Relaxed point defects in ZrIn26 (I4/mmm)

Each is one defect in a periodic cell, named by the atoms that it adds and removes. Nearby atoms may have rearranged, and its site needn't be the most stable one. Unless it was free, the lattice is the bulk crystal's, which may come from another functional.

In in place of one Zr atom (In53Zr), relaxed in PBEsol:
54
Lattice="-9.5366 0 0 0 -9.5366 0 0 0 15.1855" pbc="T T T"
Zr -9.529 -9.531 0.001
In -6.372 -9.533 0.002
In -3.151 -9.534 0.002
In -9.53 -6.374 0.002
In -6.33 -6.334 0.002
In -3.194 -6.333 0.002
In -9.531 -3.154 0.002
In -6.33 -3.197 0.002
In -3.195 -3.198 0.002
In -7.948 -7.951 2.416
In -1.576 -7.95 2.414
In -7.948 -1.579 2.415
In -1.576 -1.579 2.414
In -4.762 -7.938 2.48
In -7.936 -4.765 2.479
In -1.591 -4.764 2.482
In -4.762 -1.594 2.481
In -4.763 -4.766 2.614
In -9.528 -9.531 5.006
In -6.349 -9.535 4.977
In -3.17 -9.535 4.975
In -9.534 -6.353 4.977
In -9.533 -3.173 4.976
In -6.371 -6.372 5.053
In -3.161 -6.372 5.054
In -6.37 -3.162 5.054
In -3.16 -3.162 5.056
In -7.954 -7.952 7.594
In -4.769 -7.961 7.594
In -1.586 -7.953 7.594
In -7.959 -4.769 7.594
In -4.764 -4.766 7.593
In -1.567 -4.768 7.594
In -7.954 -1.586 7.594
In -4.769 -1.569 7.594
In -1.584 -1.583 7.594
In -6.371 -6.372 10.136
In -3.162 -6.372 10.134
In -6.371 -3.163 10.135
In -3.161 -3.162 10.132
In -9.529 -9.532 10.182
In -3.17 -9.536 10.214
In -9.535 -6.354 10.212
In -9.534 -3.174 10.213
In -6.35 0.001 10.212
In -4.764 -4.766 12.575
In -4.762 -7.938 12.71
In -7.936 -4.765 12.71
In -1.592 -4.764 12.707
In -4.762 -1.595 12.708
In -7.948 -7.95 12.773
In -1.576 -7.95 12.775
In -7.948 -1.579 12.774
In -1.576 -1.578 12.776
